Relaxed structures: amorphous Al0.5Be0.5O1.07N0.12 on GaN

The learned potential PET-MAD made the insulator by melting and quenching. DFT then relaxed each cell, the stacks only partly.

A periodic stack with two interfaces, and hydrogen caps where the channel is cut (Al33Be33Ga120H18N129O78), relaxed in r2SCAN:
411
Lattice="9.5674 5.5237 0 -9.5674 5.5237 0 0 0 45.4088" pbc="T T T"
Ga 1.652 2.686 -0.004
Ga -4.817 8.234 0.023
Ga 1.659 8.178 -0.001
Ga -1.555 2.729 0.068
Ga 3.233 5.496 0.12
Ga -1.535 8.251 0.11
Ga -0.011 11.04 0.155
N 1.599 4.546 0.61
N -3.173 7.342 0.592
N 6.418 7.254 0.552
N 3.308 7.369 0.639
N 1.587 10.045 0.598
N 0.043 1.827 0.695
N 4.784 4.534 0.708
N -4.718 4.613 0.655
N -1.551 4.568 0.682
N -6.378 7.245 0.657
N 0.057 7.319 0.692
N -1.606 10.094 0.672
Ga 6.375 7.344 2.549
Ga 0.008 1.85 2.625
Ga -4.775 4.609 2.583
Ga -1.589 4.606 2.606
Ga 1.586 4.592 2.579
Ga 4.789 4.595 2.619
Ga 7.959 4.603 2.613
Ga -6.38 7.346 2.589
Ga -3.195 7.357 2.576
Ga 0.014 7.358 2.614
Ga 3.212 7.374 2.589
Ga 1.603 10.114 2.582
N 0 0 3.237
N -4.784 2.762 3.237
N -1.595 2.762 3.237
N 1.595 2.762 3.237
N 4.784 2.762 3.237
N -6.378 5.524 3.237
N -3.189 5.524 3.237
N 0 5.524 3.237
N 3.189 5.524 3.237
N 6.378 5.524 3.237
N -1.595 8.286 3.237
N 1.595 8.286 3.237
Ga 0 0 5.194
Ga -4.784 2.762 5.194
Ga -1.595 2.762 5.194
Ga 1.595 2.762 5.194
Ga 4.784 2.762 5.194
Ga -6.378 5.524 5.194
Ga -3.189 5.524 5.194
Ga 0 5.524 5.194
Ga 3.189 5.524 5.194
Ga 6.378 5.524 5.194
Ga -1.595 8.286 5.194
Ga 1.595 8.286 5.194
N -3.189 1.841 5.835
N 0 1.841 5.835
N 3.189 1.841 5.835
N -7.973 4.603 5.835
N -4.784 4.603 5.835
N -1.595 4.603 5.835
N 1.595 4.603 5.835
N 4.784 4.603 5.835
N 7.973 4.603 5.835
N -3.189 7.365 5.835
N 0 7.365 5.835
N 3.189 7.365 5.835
Ga -3.189 1.841 7.792
Ga 0 1.841 7.792
Ga 3.189 1.841 7.792
Ga -7.973 4.603 7.792
Ga -4.784 4.603 7.792
Ga -1.595 4.603 7.792
Ga 1.595 4.603 7.792
Ga 4.784 4.603 7.792
Ga 7.973 4.603 7.792
Ga -3.189 7.365 7.792
Ga 0 7.365 7.792
Ga 3.189 7.365 7.792
N 0 0 8.432
N -4.784 2.762 8.432
N -1.595 2.762 8.432
N 1.595 2.762 8.432
N 4.784 2.762 8.432
N -6.378 5.524 8.432
N -3.189 5.524 8.432
N 0 5.524 8.432
N 3.189 5.524 8.432
N 6.378 5.524 8.432
N -1.595 8.286 8.432
N 1.595 8.286 8.432
Ga 0 0 10.389
Ga -4.784 2.762 10.389
Ga -1.595 2.762 10.389
Ga 1.595 2.762 10.389
Ga 4.784 2.762 10.389
Ga -6.378 5.524 10.389
Ga -3.189 5.524 10.389
Ga 0 5.524 10.389
Ga 3.189 5.524 10.389
Ga 6.378 5.524 10.389
Ga -1.595 8.286 10.389
Ga 1.595 8.286 10.389
N -3.189 1.841 11.029
N 0 1.841 11.029
N 3.189 1.841 11.029
N -7.973 4.603 11.029
N -4.784 4.603 11.029
N -1.595 4.603 11.029
N 1.595 4.603 11.029
N 4.784 4.603 11.029
N 7.973 4.603 11.029
N -3.189 7.365 11.029
N 0 7.365 11.029
N 3.189 7.365 11.029
H -3.189 1.841 12.049
H 0 1.841 12.049
H 3.189 1.841 12.049
H -7.973 4.603 12.049
H -1.595 4.603 12.049
H 4.784 4.603 12.049
H -3.189 7.365 12.049
H 0 7.365 12.049
H 3.189 7.365 12.049
H -3.189 1.841 16.009
H 0 1.841 16.009
H 3.189 1.841 16.009
H -7.973 4.603 16.009
H -1.595 4.603 16.009
H 4.784 4.603 16.009
H -3.189 7.365 16.009
H 0 7.365 16.009
H 3.189 7.365 16.009
N -3.189 1.841 17.029
N 0 1.841 17.029
N 3.189 1.841 17.029
N -7.973 4.603 17.029
N -4.784 4.603 17.029
N -1.595 4.603 17.029
N 1.595 4.603 17.029
N 4.784 4.603 17.029
N 7.973 4.603 17.029
N -3.189 7.365 17.029
N 0 7.365 17.029
N 3.189 7.365 17.029
Ga 0 0 17.669
Ga -4.784 2.762 17.669
Ga -1.595 2.762 17.669
Ga 1.595 2.762 17.669
Ga 4.784 2.762 17.669
Ga -6.378 5.524 17.669
Ga -3.189 5.524 17.669
Ga 0 5.524 17.669
Ga 3.189 5.524 17.669
Ga 6.378 5.524 17.669
Ga -1.595 8.286 17.669
Ga 1.595 8.286 17.669
N 0 0 19.626
N -4.784 2.762 19.626
N -1.595 2.762 19.626
N 1.595 2.762 19.626
N 4.784 2.762 19.626
N -6.378 5.524 19.626
N -3.189 5.524 19.626
N 0 5.524 19.626
N 3.189 5.524 19.626
N 6.378 5.524 19.626
N -1.595 8.286 19.626
N 1.595 8.286 19.626
Ga -3.189 1.841 20.266
Ga 0 1.841 20.266
Ga 3.189 1.841 20.266
Ga -7.973 4.603 20.266
Ga -4.784 4.603 20.266
Ga -1.595 4.603 20.266
Ga 1.595 4.603 20.266
Ga 4.784 4.603 20.266
Ga 7.973 4.603 20.266
Ga -3.189 7.365 20.266
Ga 0 7.365 20.266
Ga 3.189 7.365 20.266
N -3.189 1.841 22.223
N 0 1.841 22.223
N 3.189 1.841 22.223
N -7.973 4.603 22.223
N -4.784 4.603 22.223
N -1.595 4.603 22.223
N 1.595 4.603 22.223
N 4.784 4.603 22.223
N 7.973 4.603 22.223
N -3.189 7.365 22.223
N 0 7.365 22.223
N 3.189 7.365 22.223
Ga 0 0 22.863
Ga -4.784 2.762 22.863
Ga -1.595 2.762 22.863
Ga 1.595 2.762 22.863
Ga 4.784 2.762 22.863
Ga -6.378 5.524 22.863
Ga -3.189 5.524 22.863
Ga 0 5.524 22.863
Ga 3.189 5.524 22.863
Ga 6.378 5.524 22.863
Ga -1.595 8.286 22.863
Ga 1.595 8.286 22.863
N 0 0 24.82
N -4.784 2.762 24.82
N -1.595 2.762 24.82
N 1.595 2.762 24.82
N 4.784 2.762 24.82
N -6.378 5.524 24.82
N -3.189 5.524 24.82
N 0 5.524 24.82
N 3.189 5.524 24.82
N 6.378 5.524 24.82
N -1.595 8.286 24.82
N 1.595 8.286 24.82
Ga 3.192 1.85 25.425
Ga -7.975 4.607 25.437
Ga -4.785 4.604 25.435
Ga -1.589 4.605 25.435
Ga 3.182 7.361 25.446
Ga -3.181 1.846 25.459
Ga -0.016 1.836 25.476
Ga 1.594 4.617 25.468
Ga 4.778 4.632 25.526
Ga 7.95 4.591 25.486
Ga -3.176 7.388 25.47
Ga -0.018 7.385 25.515
N 3.155 7.394 27.346
N -3.171 1.912 27.389
N 3.18 1.896 27.36
N 1.545 4.622 27.404
N 7.887 4.607 27.42
N -7.98 4.659 27.37
N -4.795 4.655 27.385
N -1.605 4.663 27.357
N -3.174 7.446 27.418
N -0.058 1.832 27.461
N 4.754 4.7 27.534
N -0.054 7.455 27.508
Ga 1.564 2.781 27.933
Ga -6.401 5.58 27.945
Ga -3.18 5.599 27.9
Ga 4.782 2.825 28.004
Ga -0.026 5.58 28.049
Ga 1.599 8.334 28.009
Ga 4.755 8.285 27.956
Ga -0.053 10.995 28.013
Ga -1.619 2.857 28.084
Ga 6.398 5.628 28.131
Ga 3.083 5.587 28.22
Ga -1.645 8.376 28.321
O -0.241 10.293 29.716
O 1.65 2.531 29.802
N -4.81 2.804 29.842
O -3.216 5.587 29.821
O -6.159 5.683 29.848
O -4.846 7.963 29.818
O 1.837 8.641 29.836
O -1.365 3.364 29.894
O -0.229 5.597 29.887
O 6.791 6.107 29.921
N 2.637 5.942 29.975
O -2.203 8.212 30.18
Al -4.733 4.617 30.261
Be -1.641 4.96 30.441
Be -3.49 7.272 30.427
Al 3.182 1.876 30.464
Al 3.135 7.589 30.507
Be 0.974 9.716 30.49
Be 8.219 5.628 30.643
Be 1.152 5.88 30.59
Be 5.773 7.16 30.56
Al 0.091 2.754 30.724
O -0.353 1.204 31.211
O 1.293 10.168 31.936
O -4.647 4.593 31.953
O 5.29 7.041 32.013
Al -2.319 8.748 31.996
O 3.14 2.455 32.139
O 8.158 4.792 32.117
O -1.78 5.118 32.053
O 0.965 6.201 32.102
O -3.645 7.273 32.056
O 0.636 3.571 32.189
Be 0.179 0.19 32.268
O 2.924 7.871 32.328
O 5.72 4.259 32.494
Al -0.167 5.041 32.793
Be 1.854 2.939 32.938
Al 4.726 2.863 32.895
Be 5.734 5.814 32.869
Be 2.258 6.422 32.903
Al -4.9 3.016 32.951
Al -3.358 5.257 32.993
Al 2.077 9.261 33.194
O -1.396 8.092 33.445
O 0.054 0.636 33.739
O -3.402 3.577 33.744
Al 8.032 5.402 33.855
Be -2.406 2.461 33.978
O -5.999 4.166 33.968
O 2.734 5.541 34.018
N 6.609 6.423 34.125
O 1.629 2.513 34.388
O -0.441 5.604 34.408
O -3.341 6.255 34.521
O 1.154 8.598 34.522
Be 0.13 1.932 34.587
O -1.089 2.913 34.575
O 4.441 2.862 34.605
Al -1.736 6.82 34.605
Be -0.406 8.666 34.6
O 4.229 7.568 35.13
O -1.07 9.94 35.208
Be -5.703 3.542 35.315
Al 2.976 2.358 35.482
Al 3.273 6.062 35.582
Be -4.222 7.382 35.65
Al 5.767 6.813 35.716
Be -1.608 3.333 36.028
O -0.815 7.435 35.99
Al 0.176 5.77 36.079
O -5.591 6.579 36.092
Be -0.04 10.777 36.17
O 4.8 5.392 36.316
Al 1.587 8.51 36.325
O -0.111 1.34 36.417
O -6.471 3.936 36.568
N 1.782 6.589 36.642
N -2.834 2.421 36.797
Be 0.534 2.905 36.838
O 2.086 2.926 36.933
N -0.469 4.21 36.879
Be 5.883 4.366 36.902
N -3.332 8.288 36.894
N 0.431 9.628 37.135
Al -1.419 8.935 37.181
O 7.251 5.097 37.417
Al -5.782 5.399 37.361
Al -1.661 1.213 37.529
O -4.213 4.777 37.743
Be -3.645 3.291 38.063
Be -1.17 4.828 38.236
Be -3.209 7.362 38.217
Be 2.641 2.406 38.262
O -2.043 6.212 38.323
Al 1.714 6.554 38.523
O -6.577 6.432 38.58
Be 1.039 9.604 38.599
Be -3.274 5.353 38.823
O -0.962 1.695 39.048
O 1.868 8.279 39.042
O -1.117 8.367 38.959
O -2.316 3.965 39.095
O -4.714 2.741 39.193
O 0.225 5.736 39.157
O 3.185 6.157 39.401
Be -1.004 6.861 39.351
O 3.14 3.212 39.458
O -4.075 6.793 39.476
Be 3.369 7.83 39.668
O 0.378 10.444 39.706
Be -5.723 7.193 39.759
Be -0.111 0.794 39.995
Al -1.433 2.912 40.336
Al 3.203 4.702 40.414
Al -0.407 9.006 40.469
Al -4.352 3.264 40.813
Be 0.151 5.452 40.837
Be -4.153 6.549 41.134
O -0.612 7.057 41.083
O -0.162 1.714 41.246
O -5.747 6.92 41.286
O 3.506 8.487 41.283
O -2.837 2.604 41.411
O -0.974 4.391 41.352
O 1.719 5.295 41.386
O -1.761 9.794 41.446
O 4.575 4.389 41.533
O -4.031 4.895 41.58
Al 6.194 3.747 41.998
O -3.149 7.51 41.952
O 0.727 9.369 41.95
Al 2.404 9.218 42.461
Al -2.367 3.933 42.623
Al -1.546 6.834 42.65
Al -0.047 1.815 42.944
Al 1.79 6.138 42.935
Al -6.389 7.051 42.869
Al -0.701 9.797 42.854
Be -4.799 4.643 42.953
Be 4.321 4.4 43.146
N -6.292 5.204 43.405
O 1.59 2.167 43.54
O 5.976 4.678 43.585
O -2.435 5.537 43.588
O 0.153 5.926 43.572
O 2.079 7.853 43.583
O 4.182 2.796 43.67
O -1.242 2.896 43.66
O -4.071 3.469 43.658
O 3.197 5.365 43.688
O 9.177 5.736 43.724
O -1.246 8.34 43.686
Ga -4.647 2.802 45.321
Ga -6.358 5.395 45.338
Ga 6.347 5.365 45.302
Ga -3.094 5.49 45.368
Ga 0.002 5.496 45.367

A periodic stack with two interfaces, and hydrogen caps where the channel is cut (Al33Be33Ga120H18N129O78), relaxed in r2SCAN:
411
Lattice="9.5674 5.5237 0 -9.5674 5.5237 0 0 0 46.6027" pbc="T T T"
Ga 4.775 2.785 0.034
Ga 6.346 5.492 0.01
Ga 3.118 5.626 -0.002
Ga -6.33 5.527 0.072
Ga -3.195 5.499 0.078
Ga -1.567 8.273 0.315
N 0.059 7.339 0.507
N 3.199 1.862 0.645
N -1.603 4.526 0.582
N -7.947 4.599 0.63
N -4.759 4.566 0.646
N 1.579 4.583 0.608
N 4.71 4.617 0.619
N -1.567 10.125 0.61
N 0.01 1.796 0.702
N 6.387 7.301 0.684
N -3.182 7.37 0.685
N 3.242 7.428 0.667
Ga -3.195 1.845 2.588
Ga -0.002 1.837 2.602
Ga 3.181 1.846 2.595
Ga -4.787 4.582 2.586
Ga -1.593 4.58 2.568
Ga 1.599 4.595 2.573
Ga 4.766 4.613 2.583
Ga 7.98 4.634 2.608
Ga -3.205 7.359 2.649
Ga 0.039 7.353 2.584
Ga 3.204 7.385 2.575
Ga 1.595 10.125 2.569
N 0 0 3.237
N -4.784 2.762 3.237
N -1.595 2.762 3.237
N 1.595 2.762 3.237
N 4.784 2.762 3.237
N -6.378 5.524 3.237
N -3.189 5.524 3.237
N 0 5.524 3.237
N 3.189 5.524 3.237
N 6.378 5.524 3.237
N -1.595 8.286 3.237
N 1.595 8.286 3.237
Ga 0 0 5.194
Ga -4.784 2.762 5.194
Ga -1.595 2.762 5.194
Ga 1.595 2.762 5.194
Ga 4.784 2.762 5.194
Ga -6.378 5.524 5.194
Ga -3.189 5.524 5.194
Ga 0 5.524 5.194
Ga 3.189 5.524 5.194
Ga 6.378 5.524 5.194
Ga -1.595 8.286 5.194
Ga 1.595 8.286 5.194
N -3.189 1.841 5.835
N 0 1.841 5.835
N 3.189 1.841 5.835
N -7.973 4.603 5.835
N -4.784 4.603 5.835
N -1.595 4.603 5.835
N 1.595 4.603 5.835
N 4.784 4.603 5.835
N 7.973 4.603 5.835
N -3.189 7.365 5.835
N 0 7.365 5.835
N 3.189 7.365 5.835
Ga -3.189 1.841 7.792
Ga 0 1.841 7.792
Ga 3.189 1.841 7.792
Ga -7.973 4.603 7.792
Ga -4.784 4.603 7.792
Ga -1.595 4.603 7.792
Ga 1.595 4.603 7.792
Ga 4.784 4.603 7.792
Ga 7.973 4.603 7.792
Ga -3.189 7.365 7.792
Ga 0 7.365 7.792
Ga 3.189 7.365 7.792
N 0 0 8.432
N -4.784 2.762 8.432
N -1.595 2.762 8.432
N 1.595 2.762 8.432
N 4.784 2.762 8.432
N -6.378 5.524 8.432
N -3.189 5.524 8.432
N 0 5.524 8.432
N 3.189 5.524 8.432
N 6.378 5.524 8.432
N -1.595 8.286 8.432
N 1.595 8.286 8.432
Ga 0 0 10.389
Ga -4.784 2.762 10.389
Ga -1.595 2.762 10.389
Ga 1.595 2.762 10.389
Ga 4.784 2.762 10.389
Ga -6.378 5.524 10.389
Ga -3.189 5.524 10.389
Ga 0 5.524 10.389
Ga 3.189 5.524 10.389
Ga 6.378 5.524 10.389
Ga -1.595 8.286 10.389
Ga 1.595 8.286 10.389
N -3.189 1.841 11.029
N 0 1.841 11.029
N 3.189 1.841 11.029
N -7.973 4.603 11.029
N -4.784 4.603 11.029
N -1.595 4.603 11.029
N 1.595 4.603 11.029
N 4.784 4.603 11.029
N 7.973 4.603 11.029
N -3.189 7.365 11.029
N 0 7.365 11.029
N 3.189 7.365 11.029
H -3.189 1.841 12.049
H 0 1.841 12.049
H 3.189 1.841 12.049
H -7.973 4.603 12.049
H -1.595 4.603 12.049
H 4.784 4.603 12.049
H -3.189 7.365 12.049
H 0 7.365 12.049
H 3.189 7.365 12.049
H -3.189 1.841 16.009
H 0 1.841 16.009
H 3.189 1.841 16.009
H -7.973 4.603 16.009
H -1.595 4.603 16.009
H 4.784 4.603 16.009
H -3.189 7.365 16.009
H 0 7.365 16.009
H 3.189 7.365 16.009
N -3.189 1.841 17.029
N 0 1.841 17.029
N 3.189 1.841 17.029
N -7.973 4.603 17.029
N -4.784 4.603 17.029
N -1.595 4.603 17.029
N 1.595 4.603 17.029
N 4.784 4.603 17.029
N 7.973 4.603 17.029
N -3.189 7.365 17.029
N 0 7.365 17.029
N 3.189 7.365 17.029
Ga 0 0 17.669
Ga -4.784 2.762 17.669
Ga -1.595 2.762 17.669
Ga 1.595 2.762 17.669
Ga 4.784 2.762 17.669
Ga -6.378 5.524 17.669
Ga -3.189 5.524 17.669
Ga 0 5.524 17.669
Ga 3.189 5.524 17.669
Ga 6.378 5.524 17.669
Ga -1.595 8.286 17.669
Ga 1.595 8.286 17.669
N 0 0 19.626
N -4.784 2.762 19.626
N -1.595 2.762 19.626
N 1.595 2.762 19.626
N 4.784 2.762 19.626
N -6.378 5.524 19.626
N -3.189 5.524 19.626
N 0 5.524 19.626
N 3.189 5.524 19.626
N 6.378 5.524 19.626
N -1.595 8.286 19.626
N 1.595 8.286 19.626
Ga -3.189 1.841 20.266
Ga 0 1.841 20.266
Ga 3.189 1.841 20.266
Ga -7.973 4.603 20.266
Ga -4.784 4.603 20.266
Ga -1.595 4.603 20.266
Ga 1.595 4.603 20.266
Ga 4.784 4.603 20.266
Ga 7.973 4.603 20.266
Ga -3.189 7.365 20.266
Ga 0 7.365 20.266
Ga 3.189 7.365 20.266
N -3.189 1.841 22.223
N 0 1.841 22.223
N 3.189 1.841 22.223
N -7.973 4.603 22.223
N -4.784 4.603 22.223
N -1.595 4.603 22.223
N 1.595 4.603 22.223
N 4.784 4.603 22.223
N 7.973 4.603 22.223
N -3.189 7.365 22.223
N 0 7.365 22.223
N 3.189 7.365 22.223
Ga 0 0 22.863
Ga -4.784 2.762 22.863
Ga -1.595 2.762 22.863
Ga 1.595 2.762 22.863
Ga 4.784 2.762 22.863
Ga -6.378 5.524 22.863
Ga -3.189 5.524 22.863
Ga 0 5.524 22.863
Ga 3.189 5.524 22.863
Ga 6.378 5.524 22.863
Ga -1.595 8.286 22.863
Ga 1.595 8.286 22.863
N 0 0 24.82
N -4.784 2.762 24.82
N -1.595 2.762 24.82
N 1.595 2.762 24.82
N 4.784 2.762 24.82
N -6.378 5.524 24.82
N -3.189 5.524 24.82
N 0 5.524 24.82
N 3.189 5.524 24.82
N 6.378 5.524 24.82
N -1.595 8.286 24.82
N 1.595 8.286 24.82
Ga 3.184 1.842 25.449
Ga -4.801 4.597 25.419
Ga -3.183 7.385 25.405
Ga 0.005 1.839 25.506
Ga -7.982 4.615 25.468
Ga -1.578 4.588 25.46
Ga 1.59 4.599 25.506
Ga 4.77 4.628 25.491
Ga 0.011 7.368 25.502
Ga 3.183 7.361 25.517
Ga 6.38 7.36 25.47
Ga -1.585 10.12 25.472
N -3.176 7.382 27.33
N -4.798 4.599 27.372
N -7.981 4.671 27.397
N 6.376 7.341 27.408
N -6.361 7.371 27.367
N -1.57 10.08 27.385
N 0 1.85 27.468
N -1.624 4.577 27.457
N 1.533 4.587 27.451
N 4.724 4.668 27.46
N 0.069 7.362 27.461
N 3.191 7.383 27.514
Ga -3.214 5.553 27.747
Ga 4.793 2.792 27.921
Ga -4.74 2.768 28.047
Ga 6.412 5.492 28.038
Ga -6.376 5.554 28.036
Ga -1.604 2.713 28.132
Ga 1.619 2.744 28.129
Ga -0.042 5.53 28.14
Ga 9.532 5.528 28.108
Ga -1.542 8.24 28.138
Ga 1.618 8.378 28.109
Ga 3.065 5.523 28.206
O 6.704 5.184 29.827
O -4.652 8.289 29.762
O -1.876 2.317 29.905
O 2.026 2.643 29.893
O -4.562 3.109 29.894
O -6.033 5.629 29.878
N -1.738 7.941 29.939
O 1.821 9.065 29.86
O -0.292 5.39 29.98
O 9.395 5.486 29.977
O 2.473 5.557 29.998
Al -3.105 9.027 30.408
Al -6.078 7.379 30.456
Be -3.304 2.433 30.593
Be 0.709 9.928 30.629
Al -6.065 3.806 30.7
Be 1.077 4.971 30.666
Al 7.957 6.28 30.944
Al -1.414 6.543 31.043
Be 3.34 6.009 31.28
O 3.088 7.61 31.495
O 6.433 6.958 31.731
O -3.007 6.144 31.973
O 6.34 3.844 32.072
O 1.088 4.492 32.147
O 0.737 9.5 32.099
O 3.838 4.811 32.158
O -0.046 6.777 32.209
N -5.794 7.658 32.239
Al 1.359 7.846 32.177
O -5.781 4.549 32.322
Be 4.858 3.505 32.548
O -0.769 0.593 32.594
Al 2.561 3.631 32.568
Al -4.842 6.106 32.774
Be 0.072 5.455 33.179
Be 6.051 6.976 33.205
Be -0.168 10.261 33.189
O -1.354 4.78 33.442
Be -2.655 5.579 33.414
Al 3.658 8.687 33.543
O -4.221 2.723 33.619
Al 6.76 4.226 33.732
O 2.206 7.672 33.698
Be -0.218 1.187 34.024
O -1.19 9.179 34.014
O 5.316 3.308 34.142
O 2.46 3.675 34.332
O 6.331 5.869 34.299
Be -1.468 3.578 34.373
N -4.003 5.61 34.39
O -0.172 2.699 34.546
O -9.256 5.423 34.727
Be -4.057 3.838 34.798
Be 1.415 7.198 34.9
N 0.677 5.777 35.009
Al 3.98 3.522 35.191
Al 0.972 3.954 35.169
O -5.701 3.699 35.253
O -2.58 3.537 35.434
Al -0.175 9.381 35.482
Be 5.583 6.053 35.678
O -6.037 7.461 35.806
O 1.33 8.493 35.826
Al -4.683 6.271 35.976
O 4.356 4.952 36.078
Be 2.801 8.859 36.278
O -1.109 8.523 36.748
Al 0.211 5.829 36.8
Be -2.146 7.34 36.874
O 0.817 4.013 37.004
Al -2.303 4.19 36.998
O -1.556 5.832 36.966
O 5.77 6.705 37.035
O -3.685 7.341 37.079
O -5.801 5.549 37.315
Al -6.736 7.018 37.35
Al 4.794 5.467 37.721
O 3.111 8.494 37.797
O 1.185 1.289 37.919
O -3.728 4.248 37.967
O 0.717 6.933 38.111
O -1.43 3.254 38.244
Be -0.338 8.335 38.195
O 3.516 2.769 38.337
Al 0.27 2.851 38.3
Be -4.394 8.207 38.311
O 5.704 4.179 38.461
Al -5.442 4.257 38.551
O 3.215 5.595 38.7
Al 2.343 7.221 38.74
O 0.285 9.601 39.015
O -1.647 8.081 39.198
Al -8.397 5.542 39.301
Al 2.758 3.961 39.371
Be -2.671 9.464 39.369
Al -2.89 3.551 39.456
Be -2.583 6.856 39.52
O 1.107 3.412 39.813
O -6.672 5.224 39.846
O -3.937 7.585 39.819
O -4.682 3.343 39.996
O -2.537 5.354 40.07
O 0.079 1.09 40.208
Be -1.469 0.859 40.339
Be -0.769 9.245 40.269
O 2.462 7.714 40.435
O -2.154 2.305 40.532
N 7.515 4.861 40.552
O 3.624 3.713 40.896
Be 0.47 2.367 41.013
Be 3.857 8.28 41.045
Al -4.631 8.084 41.309
Be 1.27 7.689 41.39
O -0.11 8.391 41.388
Al -6.182 5.191 41.63
Al -3.104 5.488 41.71
Be 6.704 5.265 41.863
Be -2.447 2.466 42.032
N -4.715 6.442 42.206
Be -0.546 7.197 42.221
Al 3.706 4.777 42.296
O 0.246 2.449 42.548
N -5.695 3.582 42.48
O 5.439 4.037 42.523
O -7.602 5.683 42.461
O 0.884 6.631 42.525
O -1.817 6.448 42.613
O 3.68 6.428 42.554
N -2.794 3.957 42.736
O 6.751 6.595 42.653
O 2.297 4.178 43.193
Be -4.253 3.456 43.317
Be 1.379 2.967 43.399
Al -1.843 5.104 43.824
Al 1.373 5.576 43.783
Al 3.433 7.722 43.767
Al -7.655 4.996 44.018
Be 5.648 3.989 44.097
Al -4.716 6.53 44.07
Be -0.134 1.63 44.195
Be 6.481 6.822 44.195
O -0.224 5.24 44.648
N 5.113 7.924 44.617
O -9.203 5.608 44.713
O 2.091 8.815 44.659
O -1.602 1.937 44.834
O 1.115 2.549 44.837
O 6.207 5.22 44.804
O -6.154 5.766 44.827
O -3.223 5.753 44.835
O -4.541 8.216 44.759
O 2.474 6.276 44.956
Ga -4.693 2.716 46.439
Ga 1.725 8.312 46.441
Ga -0.02 5.44 46.55
Ga -9.516 5.532 46.537
Ga -1.592 2.602 46.555
Ga 1.559 2.717 46.59
